Relaxed point defects in InP (F-43m)

Each is one defect in a periodic cell, named by the atoms that it adds and removes. Nearby atoms may have rearranged, and its site needn't be the most stable one. Unless it was free, the lattice is the bulk crystal's, which may come from another functional.

Co in place of one In atom (CoIn26P27, charge -1, atomic moments summing to 2.6 μB), relaxed in r2SCAN+rVV10:
54
Lattice="-8.8286 0 8.8286 0 8.8286 8.8286 -8.8286 8.8286 0" pbc="T T T"
In -5.889 2.952 2.941
P -4.415 4.423 4.414
P -7.356 7.36 4.395
P -10.301 10.304 4.403
In -2.942 2.952 5.884
In -5.889 5.907 5.884
In -8.829 8.833 5.872
P -7.351 4.409 7.351
P -10.299 7.356 7.358
P -4.398 7.359 7.355
P -13.251 10.304 7.355
P -7.359 10.297 7.36
P -10.302 13.256 7.355
In -8.828 5.878 8.828
In -11.784 8.833 8.829
In -5.874 8.833 8.829
In -8.829 11.79 8.828
Co -8.823 17.617 8.834
In -14.767 11.729 8.854
In -11.735 14.76 8.86
P -16.323 10.175 10.161
P -10.191 16.298 10.191
P -10.305 4.409 10.307
P -13.26 7.359 10.302
P -7.356 7.356 10.302
P -10.296 10.297 10.299
P -4.403 10.304 10.304
P -13.246 13.233 10.287
P -7.354 13.257 10.302
In -14.765 8.881 11.719
In -17.63 11.729 11.717
In -8.865 14.758 11.733
In -11.732 17.637 11.73
In -11.771 5.907 11.771
In -8.828 8.833 11.785
In -11.778 11.779 11.78
In -14.71 14.705 11.776
P -13.241 10.285 13.245
P -16.199 13.232 13.24
P -10.284 13.232 13.25
P -13.241 16.19 13.244
P -10.301 7.359 13.262
P -7.354 10.304 13.257
In -14.706 11.779 14.708
In -11.775 14.704 14.711
In -11.718 8.88 14.769
In -8.858 11.726 14.771
In -17.624 14.759 14.752
In -14.754 17.637 14.755
P -13.235 13.231 16.202
P -10.156 10.168 16.331
P -16.294 16.298 16.295
In -11.716 11.725 17.63
In -14.751 14.758 17.622

Co in place of one In atom (CoIn26P27, charge +1, atomic moments summing to 1.1 μB), loosely relaxed in r2SCAN+rVV10:
54
Lattice="-8.8286 0 8.8286 0 8.8286 8.8286 -8.8286 8.8286 0" pbc="T T T"
In -2.925 0.038 2.924
In -5.894 2.972 2.935
In -2.938 5.876 2.939
In -8.825 5.951 2.919
In -8.831 11.721 2.91
P -4.412 4.408 4.416
P -7.344 7.358 4.427
P -10.295 10.291 4.432
In -5.906 0.039 5.903
In -2.935 2.972 5.893
In -11.77 5.882 5.887
In -5.89 5.876 5.891
In -8.82 8.824 5.902
P -4.423 7.364 7.347
P -7.369 4.379 7.364
P -10.296 7.343 7.359
P -13.224 10.291 7.363
P -7.358 10.306 7.36
P -10.288 13.265 7.368
In -8.829 5.878 8.828
In -14.741 5.952 8.836
In -2.912 5.956 8.816
In -11.754 8.823 8.836
In -5.902 8.826 8.825
In -14.748 11.721 8.822
In -2.912 11.72 8.82
In -8.825 11.784 8.832
Co -8.825 17.64 8.832
P -16.336 10.069 10.15
P -10.141 16.37 10.153
P -10.292 4.379 10.29
P -7.36 7.343 10.298
P -13.23 7.359 10.313
P -10.297 10.306 10.299
P -4.428 10.293 10.296
P -13.239 13.24 10.286
P -7.363 13.268 10.295
In -5.888 5.882 11.768
In -14.73 8.844 11.758
In -8.833 8.826 11.755
In -11.769 11.783 11.769
P -10.31 7.363 13.234
P -13.243 10.308 13.242
P -7.361 10.294 13.229
P -16.198 13.24 13.246
P -10.289 13.242 13.24
P -13.243 16.183 13.244
In -8.837 5.955 14.742
In -11.752 8.854 14.732
In -8.84 11.72 14.744
In -14.716 11.783 14.717
P -13.245 13.242 16.198
P -10.143 10.076 16.341
P -16.333 16.369 16.344
